Relaxed structures from a DFT study of Zn on Si's site in SiC (P63mc)

They can include metastable forms and reference structures, such as a clean host or a free molecule. Learned potentials proposed many of the starting structures, and made any amorphous part.

A periodic cell (C200Si199Zn, net moment 2 μB), relaxed in DD-r2SCAN (15.1% exact exchange):
400
Lattice="15.3472 0 0 -7.6736 13.291 0 0 0 20.0951" pbc="T T T"
Si 0 0 -0.001
Si 9.208 0 -0.001
Si 12.277 0 0
Si -1.535 2.659 -0.001
Si 10.742 2.659 -0.001
Si -4.605 7.975 -0.002
Si -1.535 7.975 -0.002
Si -3.07 10.633 -0.002
Si 3.069 10.633 -0.001
Si 6.138 10.633 -0.001
C 4.604 2.51 1.805
C 2.94 5.391 1.805
C 6.267 5.391 1.805
C 9.209 0 1.884
C 12.277 0 1.884
C 15.345 0 1.884
C 1.531 2.657 1.884
C 7.677 2.657 1.884
C 10.744 2.657 1.884
C 13.811 2.657 1.884
C -3.07 5.318 1.882
C -0.012 5.32 1.88
C 9.22 5.32 1.88
C -4.604 7.976 1.883
C -1.536 7.976 1.883
C 1.526 7.984 1.88
C 4.604 7.979 1.884
C 7.682 7.984 1.88
C -6.138 10.633 1.882
C -3.07 10.632 1.883
C -0.002 10.632 1.882
C 3.069 10.635 1.884
C 6.138 10.635 1.884
C -4.608 13.28 1.88
C -1.532 13.28 1.88
Si -0.003 1.771 2.515
Si 3.056 1.768 2.522
Si 6.151 1.768 2.522
Si 9.211 1.771 2.515
Si 12.277 1.771 2.514
Si -1.54 4.427 2.516
Si 1.524 4.422 2.522
Si 7.683 4.422 2.522
Si 10.747 4.427 2.516
Si -3.07 7.09 2.513
Si -0.002 7.09 2.515
Si 3.071 7.102 2.522
Si 6.136 7.102 2.522
Si 9.21 7.09 2.515
Si -4.604 9.747 2.513
Si -1.536 9.747 2.513
Si 1.535 9.753 2.516
Si 4.604 9.751 2.515
Si 7.672 9.753 2.516
Si -6.145 12.403 2.516
Si -3.07 12.403 2.515
Si 0.005 12.403 2.516
Si 3.07 12.406 2.514
Si 6.137 12.406 2.514
Zn 4.604 4.431 2.587
C 0 1.773 4.404
C 3.071 1.774 4.407
C 6.136 1.774 4.407
C 9.207 1.773 4.404
C 12.277 1.773 4.403
C -1.535 4.431 4.404
C 1.537 4.432 4.407
C 7.671 4.432 4.407
C 10.742 4.431 4.404
C -3.07 7.089 4.403
C 0 7.089 4.403
C 3.069 7.086 4.407
C 6.138 7.086 4.407
C 9.208 7.089 4.403
C -4.605 9.747 4.403
C -1.535 9.747 4.403
C 1.534 9.747 4.404
C 4.604 9.747 4.404
C 7.673 9.747 4.404
C -6.14 12.405 4.404
C -3.07 12.405 4.403
C 0 12.405 4.404
C 3.069 12.405 4.403
C 6.138 12.405 4.403
C 4.604 4.431 4.547
Si -0.001 0.001 5.026
Si 3.07 0.003 5.027
Si 6.137 0.003 5.027
Si 9.208 0.001 5.026
Si 12.277 0 5.025
Si -1.535 2.658 5.026
Si 1.537 2.66 5.028
Si 7.67 2.66 5.028
Si 10.742 2.658 5.026
Si -3.07 5.317 5.025
Si 0.002 5.317 5.027
Si 9.205 5.317 5.027
Si -4.605 7.975 5.025
Si -1.535 7.975 5.025
Si 1.535 7.973 5.027
Si 4.604 7.972 5.028
Si 7.672 7.973 5.027
Si -6.139 10.633 5.025
Si -3.07 10.634 5.025
Si -0.001 10.633 5.025
Si 3.069 10.633 5.026
Si 6.138 10.633 5.026
Si 4.604 2.671 5.051
Si 3.08 5.311 5.051
Si 6.128 5.311 5.051
C 0 0 6.909
C 3.069 -0.001 6.911
C 6.138 -0.001 6.911
C 9.208 0 6.909
C 12.277 0 6.908
C 4.604 2.644 6.935
C -1.535 2.659 6.909
C 1.535 2.659 6.912
C 7.672 2.659 6.911
C 10.742 2.659 6.909
C -3.07 5.317 6.909
C -0.002 5.318 6.911
C 3.056 5.324 6.935
C 6.151 5.324 6.935
C 9.209 5.318 6.911
C -4.604 7.975 6.908
C -1.535 7.975 6.908
C 1.533 7.976 6.911
C 4.604 7.974 6.911
C 7.674 7.976 6.911
C -6.139 10.633 6.909
C -3.07 10.633 6.908
C -0.001 10.633 6.909
C 3.069 10.633 6.909
C 6.138 10.633 6.909
Si 1.535 0.887 7.538
Si 4.604 0.882 7.549
Si 7.672 0.887 7.538
Si 10.742 0.887 7.537
Si 13.812 0.887 7.537
Si 0 3.545 7.538
Si 3.07 3.545 7.545
Si 6.137 3.545 7.545
Si 9.207 3.545 7.538
Si 12.277 3.545 7.537
Si -1.536 6.203 7.537
Si 1.53 6.205 7.549
Si 4.604 6.201 7.545
Si 7.677 6.205 7.549
Si 10.743 6.203 7.537
Si -3.07 8.861 7.537
Si -0.001 8.862 7.537
Si 3.069 8.86 7.538
Si 6.139 8.86 7.538
Si 9.208 8.862 7.537
Si -4.605 11.519 7.537
Si -1.535 11.519 7.537
Si 1.534 11.519 7.537
Si 4.604 11.519 7.537
Si 7.673 11.519 7.537
C 1.534 0.886 9.428
C 4.604 0.881 9.436
C 7.673 0.886 9.428
C 10.743 0.886 9.427
C 13.812 0.886 9.427
C -0.001 3.545 9.428
C 3.068 3.544 9.435
C 6.139 3.544 9.435
C 9.208 3.545 9.428
C 12.277 3.545 9.427
C -1.536 6.203 9.427
C 1.529 6.206 9.436
C 4.604 6.204 9.435
C 7.678 6.206 9.436
C 10.743 6.203 9.427
C -3.07 8.861 9.426
C -0.001 8.862 9.427
C 3.068 8.861 9.428
C 6.139 8.861 9.428
C 9.208 8.862 9.427
C -4.605 11.518 9.427
C -1.535 11.518 9.427
C 1.534 11.519 9.427
C 4.604 11.519 9.427
C 7.673 11.519 9.427
Si -0.001 0 10.047
Si 9.208 0 10.047
Si 12.277 0 10.047
Si -1.535 2.659 10.047
Si 1.534 2.658 10.049
Si 7.673 2.658 10.049
Si 10.742 2.659 10.047
Si -3.07 5.317 10.047
Si -4.604 7.975 10.047
Si -1.536 7.975 10.047
Si 4.604 7.975 10.049
Si -6.139 10.633 10.047
Si -3.07 10.633 10.047
Si -0.001 10.633 10.047
Si 3.069 10.633 10.047
Si 6.138 10.633 10.047
Si 4.604 2.657 10.05
Si -0.002 5.317 10.05
Si 3.067 5.318 10.05
Si 6.14 5.318 10.05
Si 9.21 5.317 10.05
Si 1.533 7.976 10.05
Si 7.674 7.976 10.05
Si -4.605 13.29 10.05
Si -1.535 13.29 10.05
C -0.001 0 11.931
C 3.068 -0.001 11.933
C 6.14 -0.001 11.933
C 9.208 0 11.931
C 12.277 0 11.931
C -1.536 2.658 11.931
C 1.533 2.658 11.933
C 4.604 2.658 11.934
C 7.674 2.658 11.933
C 10.743 2.658 11.931
C -3.07 5.317 11.931
C -0.002 5.316 11.933
C 3.068 5.317 11.934
C 6.139 5.317 11.934
C 9.209 5.316 11.933
C -4.604 7.975 11.931
C -1.535 7.975 11.931
C 1.534 7.977 11.933
C 4.604 7.976 11.933
C 7.673 7.977 11.933
C -6.14 10.633 11.931
C -3.07 10.633 11.931
C 0 10.633 11.931
C 3.069 10.634 11.931
C 6.138 10.634 11.931
Si -0.001 1.772 12.559
Si 3.068 1.772 12.559
Si 6.139 1.772 12.559
Si 9.209 1.772 12.559
Si 12.277 1.772 12.559
Si -1.536 4.43 12.559
Si 1.533 4.43 12.559
Si 4.604 4.431 12.559
Si 7.674 4.43 12.559
Si 10.743 4.43 12.559
Si -3.07 7.089 12.559
Si -0.001 7.089 12.559
Si 3.069 7.09 12.559
Si 6.138 7.09 12.559
Si 9.208 7.089 12.559
Si -4.605 9.747 12.559
Si -1.535 9.747 12.559
Si 1.534 9.748 12.559
Si 4.604 9.748 12.559
Si 7.673 9.748 12.559
Si -6.141 12.405 12.559
Si -3.07 12.405 12.559
Si 0.001 12.405 12.559
Si 3.069 12.406 12.559
Si 6.138 12.406 12.559
C -0.002 1.772 14.449
C 3.068 1.772 14.448
C 6.139 1.772 14.448
C 9.209 1.772 14.449
C 12.277 1.772 14.45
C -1.537 4.43 14.448
C 1.533 4.43 14.448
C 4.604 4.431 14.447
C 7.674 4.43 14.448
C 10.744 4.43 14.448
C -3.07 7.089 14.449
C -0.001 7.089 14.449
C 3.069 7.09 14.448
C 6.138 7.09 14.448
C 9.208 7.089 14.449
C -4.605 9.747 14.449
C -1.535 9.747 14.449
C 1.535 9.749 14.448
C 4.604 9.749 14.449
C 7.673 9.749 14.448
C -6.141 12.405 14.448
C -3.07 12.405 14.449
C 0.001 12.405 14.448
C 3.069 12.406 14.45
C 6.138 12.406 14.45
Si -0.001 0 15.07
Si 3.067 -0.001 15.066
Si 6.14 -0.001 15.066
Si 9.209 0 15.07
Si 12.277 0 15.07
Si -1.536 2.658 15.07
Si 1.533 2.658 15.067
Si 4.604 2.658 15.066
Si 7.674 2.658 15.067
Si 10.743 2.658 15.07
Si -3.07 5.316 15.069
Si -0.002 5.316 15.066
Si 3.069 5.317 15.066
Si 6.139 5.317 15.065
Si 9.21 5.316 15.066
Si -4.605 7.975 15.069
Si -1.535 7.975 15.069
Si 1.534 7.977 15.066
Si 4.604 7.976 15.067
Si 7.673 7.977 15.066
Si -6.14 10.634 15.069
Si -3.07 10.633 15.069
Si 0 10.634 15.069
Si 3.069 10.634 15.07
Si 6.138 10.634 15.07
C 4.604 2.657 16.948
C -0.004 5.315 16.948
C 3.067 5.318 16.948
C 6.14 5.318 16.948
C 9.211 5.315 16.948
C 1.534 7.979 16.948
C 7.674 7.979 16.948
C -4.608 13.289 16.948
C -1.532 13.289 16.948
C -0.001 0 16.955
C 9.208 0 16.955
C 12.277 0 16.955
C -1.536 2.658 16.955
C 1.532 2.658 16.951
C 7.675 2.658 16.951
C 10.743 2.658 16.955
C -3.07 5.316 16.953
C -4.604 7.975 16.953
C -1.536 7.975 16.953
C 4.604 7.977 16.951
C -6.14 10.633 16.953
C -3.07 10.633 16.953
C 0 10.633 16.953
C 3.069 10.634 16.955
C 6.138 10.634 16.955
Si 1.534 0.886 17.58
Si 4.604 0.88 17.568
Si 7.673 0.886 17.58
Si 10.743 0.886 17.583
Si 13.812 0.886 17.583
Si -0.001 3.545 17.58
Si 3.067 3.544 17.573
Si 6.14 3.544 17.573
Si 9.208 3.545 17.58
Si 12.277 3.545 17.583
Si -1.536 6.203 17.58
Si 1.529 6.206 17.568
Si 4.604 6.205 17.573
Si 7.679 6.206 17.568
Si 10.743 6.203 17.58
Si -3.07 8.861 17.582
Si -0.001 8.862 17.58
Si 3.069 8.862 17.58
Si 6.138 8.862 17.58
Si 9.208 8.862 17.58
Si -4.605 11.519 17.58
Si -1.535 11.519 17.58
Si 1.534 11.519 17.583
Si 4.604 11.52 17.583
Si 7.673 11.519 17.583
C 4.604 0.872 19.45
C 1.521 6.21 19.45
C 7.686 6.21 19.45
C 1.534 0.887 19.472
C 7.673 0.887 19.472
C 10.742 0.887 19.474
C 13.812 0.887 19.474
C 0 3.545 19.472
C 3.067 3.544 19.461
C 6.14 3.544 19.461
C 9.208 3.545 19.472
C 12.277 3.545 19.473
C -1.537 6.203 19.471
C 4.604 6.205 19.461
C 10.744 6.203 19.471
C -3.07 8.861 19.473
C -0.002 8.862 19.471
C 3.069 8.861 19.472
C 6.138 8.861 19.472
C 9.209 8.862 19.471
C -4.605 11.518 19.471
C -1.535 11.518 19.471
C 1.534 11.519 19.473
C 4.604 11.519 19.474
C 7.673 11.519 19.473
Si 3.069 -0.001 20.089
Si 6.138 -0.001 20.089
Si 1.535 2.659 20.092
Si 4.604 2.651 20.062
Si 7.672 2.659 20.092
Si -3.07 5.317 20.093
Si -0.001 5.318 20.089
Si 3.062 5.321 20.062
Si 6.145 5.321 20.062
Si 9.208 5.318 20.089
Si 1.533 7.975 20.089
Si 4.604 7.974 20.092
Si 7.674 7.975 20.089
Si -6.14 10.633 20.093
Si 0 10.633 20.093

A periodic cell (C200Si199Zn, charge -1, net moment 1 μB), relaxed in DD-r2SCAN (15.1% exact exchange):
400
Lattice="15.3472 0 0 -7.6736 13.291 0 0 0 20.0951" pbc="T T T"
Si 0 0 0.001
Si 6.139 0 -0.001
Si 9.208 0 -0.001
Si -1.535 2.657 0
Si 1.534 2.657 0
Si 7.673 2.659 -0.001
Si -3.07 5.316 0
Si 0 5.315 -0.001
Si 3.07 5.316 0
Si 6.139 5.316 0
Si 9.208 5.316 0
Si -4.605 7.974 0
Si 4.605 7.974 0
Si 7.673 7.975 0.001
Si -6.139 10.633 0
Si -3.07 10.632 -0.001
Si 0 10.632 -0.001
Si 3.07 10.632 -0.001
Si 6.139 10.633 0
C 0 0 1.882
C 1.536 2.655 1.879
C 4.608 2.659 1.876
C 7.673 2.658 1.881
C 10.739 2.659 1.876
C 13.81 2.655 1.879
C 0 5.314 1.881
C 3.071 5.316 1.881
C 6.139 5.316 1.883
C 9.207 5.316 1.883
C 12.276 5.316 1.881
C -4.605 7.974 1.884
C -1.537 7.974 1.879
C 1.536 7.974 1.879
C 4.604 7.974 1.884
C 7.673 7.974 1.884
C -6.139 10.632 1.883
C -3.07 10.631 1.882
C 0 10.631 1.882
C 3.069 10.631 1.882
C 6.139 10.632 1.883
C -4.603 13.286 1.876
C -1.534 13.29 1.881
C 1.534 13.29 1.881
C 4.603 13.286 1.876
Si 0 1.773 2.519
Si 3.075 1.768 2.505
Si 6.139 1.771 2.511
Si 9.207 1.771 2.511
Si 12.271 1.768 2.505
Si -1.537 4.426 2.512
Si 1.537 4.426 2.512
Si 4.604 4.428 2.513
Si 7.673 4.429 2.513
Si 10.743 4.428 2.513
Si -3.07 7.086 2.513
Si 0 7.089 2.503
Si 3.07 7.086 2.513
Si 6.139 7.088 2.514
Si 9.208 7.088 2.514
Si -4.605 9.746 2.513
Si -1.535 9.745 2.512
Si 1.535 9.745 2.512
Si 4.604 9.746 2.513
Si 7.673 9.747 2.514
Si -6.139 12.406 2.514
Si -3.07 12.404 2.511
Si 0 12.404 2.512
Si 3.069 12.404 2.511
Si 6.139 12.406 2.514
C 0 1.775 4.4
C 3.084 1.764 4.377
C 6.142 1.77 4.398
C 9.204 1.77 4.398
C 12.262 1.764 4.377
C -1.539 4.427 4.395
C 1.539 4.427 4.395
C 4.605 4.429 4.402
C 7.673 4.429 4.402
C 10.742 4.429 4.402
C -3.071 7.087 4.402
C 0 7.097 4.386
C 3.07 7.087 4.402
C 6.139 7.088 4.403
C 9.208 7.088 4.403
C -4.605 9.746 4.403
C -1.535 9.745 4.401
C 1.535 9.745 4.401
C 4.604 9.746 4.403
C 7.673 9.747 4.403
C -6.139 12.406 4.401
C -3.067 12.401 4.399
C 0 12.402 4.4
C 3.066 12.401 4.399
C 6.138 12.406 4.401
Si 0 0.01 5.028
Si 3.073 0.002 5.022
Si 12.274 0.002 5.022
Si 1.55 2.648 5.033
Si 13.797 2.648 5.033
Si 4.605 2.653 5.024
Si 7.673 2.656 5.024
Si 10.741 2.653 5.024
Si -3.068 5.312 5.027
Si 0 5.309 4.996
Si 3.067 5.312 5.027
Si 6.138 5.314 5.025
Si 9.209 5.314 5.025
Si -4.605 7.974 5.025
Si -1.536 7.972 5.022
Si 1.535 7.972 5.022
Si 4.604 7.974 5.025
Si 7.673 7.976 5.025
Si -6.139 10.637 5.025
Si -3.069 10.632 5.023
Si 0 10.63 5.023
Si 3.069 10.632 5.023
Si 6.139 10.637 5.025
Si -1.534 13.289 5.022
Si 1.534 13.289 5.022
C 0 5.502 6.837
C 0 0.01 6.908
C 1.659 2.611 6.851
C 13.688 2.611 6.851
C 4.633 2.659 6.907
C 7.673 2.658 6.907
C 10.713 2.659 6.907
C 3.078 5.314 6.909
C 6.142 5.317 6.908
C 9.204 5.317 6.908
C 12.269 5.314 6.909
C -1.542 7.984 6.907
C 1.541 7.984 6.907
C 4.607 7.976 6.909
C 7.673 7.977 6.908
C 10.739 7.976 6.909
C -6.14 10.635 6.908
C -3.068 10.63 6.907
C 0 10.63 6.907
C 3.068 10.63 6.907
C 6.14 10.635 6.908
C -4.592 13.277 6.905
C -1.532 13.287 6.906
C 1.531 13.287 6.906
C 4.592 13.277 6.905
Si 1.547 0.907 7.525
Si 4.607 0.888 7.532
Si 7.673 0.886 7.534
Si 10.74 0.888 7.532
Si 13.799 0.907 7.525
Si 3.076 3.526 7.527
Si 6.146 3.542 7.535
Si 9.201 3.542 7.535
Si 12.27 3.526 7.526
Si 4.606 6.2 7.537
Si 7.673 6.204 7.536
Si 10.74 6.2 7.537
Si -3.075 8.863 7.538
Si 0 8.858 7.538
Si 3.075 8.863 7.538
Si 6.14 8.865 7.536
Si 9.206 8.865 7.536
Si -4.603 11.519 7.535
Si -1.535 11.518 7.535
Si 1.534 11.518 7.535
Si 4.602 11.519 7.535
Si 7.673 11.533 7.535
Zn 0 3.458 7.574
Si -1.557 6.203 7.55
Si 1.556 6.203 7.55
C 1.536 0.896 9.424
C 4.606 0.887 9.425
C 7.673 0.886 9.426
C 10.741 0.887 9.425
C 13.81 0.896 9.424
C 3.072 3.544 9.426
C 6.141 3.545 9.428
C 9.206 3.545 9.428
C 12.274 3.544 9.426
C -1.536 6.204 9.434
C 1.536 6.204 9.434
C 4.605 6.204 9.428
C 7.673 6.205 9.427
C 10.741 6.204 9.428
C -3.071 8.863 9.428
C 0 8.86 9.428
C 3.07 8.863 9.428
C 6.139 8.864 9.427
C 9.207 8.864 9.427
C -4.604 11.522 9.427
C -1.535 11.519 9.426
C 1.534 11.519 9.426
C 4.604 11.522 9.427
C 7.673 11.525 9.426
C 0 3.558 9.572
Si 0 0.015 10.038
Si 3.064 0.009 10.043
Si 6.137 0.002 10.045
Si 9.209 0.002 10.045
Si 12.283 0.009 10.043
Si 4.6 2.661 10.045
Si 7.673 2.66 10.046
Si 10.747 2.661 10.045
Si 3.068 5.311 10.045
Si 6.139 5.317 10.046
Si 9.208 5.317 10.046
Si 12.278 5.311 10.045
Si -4.605 7.975 10.047
Si -1.535 7.972 10.049
Si 1.535 7.972 10.049
Si 4.605 7.975 10.047
Si 7.673 7.977 10.046
Si -6.141 10.638 10.045
Si -3.071 10.635 10.046
Si 0 10.633 10.046
Si 3.071 10.635 10.046
Si 6.14 10.638 10.045
Si -1.522 2.676 10.059
Si 1.522 2.676 10.059
Si 0 5.302 10.068
C 0 0.004 11.93
C 3.071 0.002 11.932
C 6.139 0.001 11.931
C 9.208 0.001 11.931
C 12.276 0.002 11.932
C 4.606 2.658 11.934
C 7.673 2.659 11.933
C 10.741 2.658 11.934
C -3.07 5.317 11.934
C 3.069 5.317 11.934
C 6.139 5.318 11.932
C 9.208 5.318 11.932
C -4.605 7.976 11.932
C -1.535 7.978 11.936
C 1.535 7.978 11.935
C 4.604 7.976 11.932
C 7.673 7.976 11.932
C -6.139 10.635 11.931
C -3.07 10.635 11.932
C 0 10.634 11.932
C 3.069 10.635 11.932
C 6.139 10.635 11.931
C 1.547 2.654 11.955
C 13.799 2.654 11.955
C 0 5.336 11.959
Si 0 1.778 12.562
Si 3.071 1.773 12.567
Si 6.138 1.774 12.559
Si 9.208 1.774 12.559
Si 12.275 1.773 12.567
Si -1.533 4.431 12.564
Si 1.532 4.431 12.564
Si 4.603 4.43 12.559
Si 7.673 4.431 12.559
Si 10.744 4.43 12.559
Si -3.069 7.088 12.559
Si 0 7.094 12.571
Si 3.068 7.088 12.559
Si 6.138 7.089 12.559
Si 9.208 7.089 12.559
Si -4.605 9.749 12.558
Si -1.536 9.748 12.559
Si 1.535 9.748 12.559
Si 4.605 9.749 12.558
Si 7.673 9.75 12.558
Si -6.14 12.41 12.556
Si -3.071 12.407 12.558
Si 0 12.406 12.558
Si 3.071 12.407 12.558
Si 6.14 12.41 12.556
C -4.605 9.748 14.45
C 4.604 9.748 14.45
C 7.673 9.748 14.449
C -6.139 12.406 14.45
C 0 12.406 14.45
C 6.138 12.406 14.45
C 0 1.773 14.456
C 3.074 1.771 14.458
C 6.139 1.772 14.451
C 9.207 1.772 14.451
C 12.273 1.771 14.458
C -1.536 4.432 14.457
C 1.535 4.432 14.457
C 4.604 4.431 14.452
C 7.673 4.431 14.45
C 10.742 4.431 14.452
C -3.07 7.09 14.452
C 0 7.096 14.461
C 3.069 7.09 14.452
C 6.139 7.09 14.45
C 9.208 7.09 14.45
C -1.535 9.749 14.451
C 1.535 9.749 14.451
C -3.069 12.405 14.45
C 3.069 12.405 14.45
Si 0 0.002 15.07
Si 3.07 0 15.072
Si 6.139 0.001 15.07
Si 9.208 0.001 15.07
Si 12.277 0 15.072
Si -1.536 2.659 15.072
Si 1.535 2.659 15.072
Si 4.605 2.658 15.072
Si 7.673 2.658 15.07
Si 10.742 2.658 15.072
Si -3.07 5.317 15.072
Si 0 5.319 15.073
Si 3.069 5.317 15.072
Si 6.138 5.317 15.07
Si 9.208 5.317 15.07
Si -4.604 7.976 15.07
Si -1.536 7.977 15.074
Si 1.535 7.977 15.074
Si 4.604 7.976 15.07
Si 7.673 7.976 15.07
Si -6.139 10.635 15.069
Si -3.07 10.634 15.07
Si 0 10.634 15.07
Si 3.069 10.634 15.07
Si 6.139 10.635 15.069
C 0 -0.001 16.955
C 3.069 -0.001 16.956
C 6.139 0 16.954
C 9.208 0 16.954
C 12.277 -0.001 16.956
C -1.536 2.658 16.957
C 1.535 2.658 16.957
C 4.605 2.659 16.957
C 7.673 2.659 16.954
C 10.741 2.659 16.957
C -3.071 5.317 16.956
C 0 5.317 16.957
C 3.07 5.317 16.956
C 6.139 5.317 16.955
C 9.208 5.317 16.955
C -4.605 7.975 16.955
C -1.536 7.976 16.958
C 1.536 7.976 16.958
C 4.605 7.975 16.955
C 7.673 7.975 16.955
C -6.14 10.633 16.954
C -3.07 10.633 16.954
C 0 10.633 16.955
C 3.069 10.633 16.954
C 6.139 10.633 16.954
Si 1.534 0.886 17.584
Si 4.604 0.886 17.583
Si 7.673 0.886 17.583
Si 10.743 0.886 17.583
Si 13.812 0.886 17.584
Si 0 3.544 17.584
Si 3.069 3.544 17.584
Si 6.139 3.545 17.583
Si 9.207 3.545 17.583
Si 12.277 3.544 17.584
Si -1.535 6.202 17.584
Si 1.535 6.202 17.584
Si 4.604 6.203 17.584
Si 7.673 6.203 17.583
Si 10.742 6.203 17.584
Si -3.071 8.861 17.584
Si 0 8.861 17.584
Si 3.07 8.861 17.584
Si 6.139 8.861 17.583
Si 9.208 8.861 17.583
Si -4.605 11.518 17.583
Si -1.535 11.519 17.583
Si 1.535 11.519 17.583
Si 4.604 11.518 17.583
Si 7.673 11.519 17.584
C 1.535 0.885 19.472
C 4.604 0.885 19.472
C 7.673 0.886 19.472
C 10.742 0.885 19.472
C 13.812 0.885 19.472
C 0 3.543 19.472
C 3.07 3.544 19.472
C 6.14 3.545 19.471
C 9.207 3.545 19.471
C 12.277 3.544 19.472
C -1.536 6.202 19.473
C 1.535 6.202 19.473
C 4.605 6.203 19.473
C 7.673 6.203 19.473
C 10.742 6.203 19.473
C -3.071 8.86 19.473
C 0 8.86 19.473
C 3.07 8.86 19.473
C 6.139 8.86 19.473
C 9.208 8.86 19.473
C -4.605 11.517 19.472
C -1.535 11.518 19.473
C 1.535 11.518 19.473
C 4.604 11.517 19.472
C 7.673 11.518 19.473
Si 4.605 2.659 20.092
Si 10.741 2.659 20.092
Si -1.536 7.974 20.093
Si 1.536 7.974 20.093
Si -4.605 13.289 20.093
Si 4.604 13.289 20.093
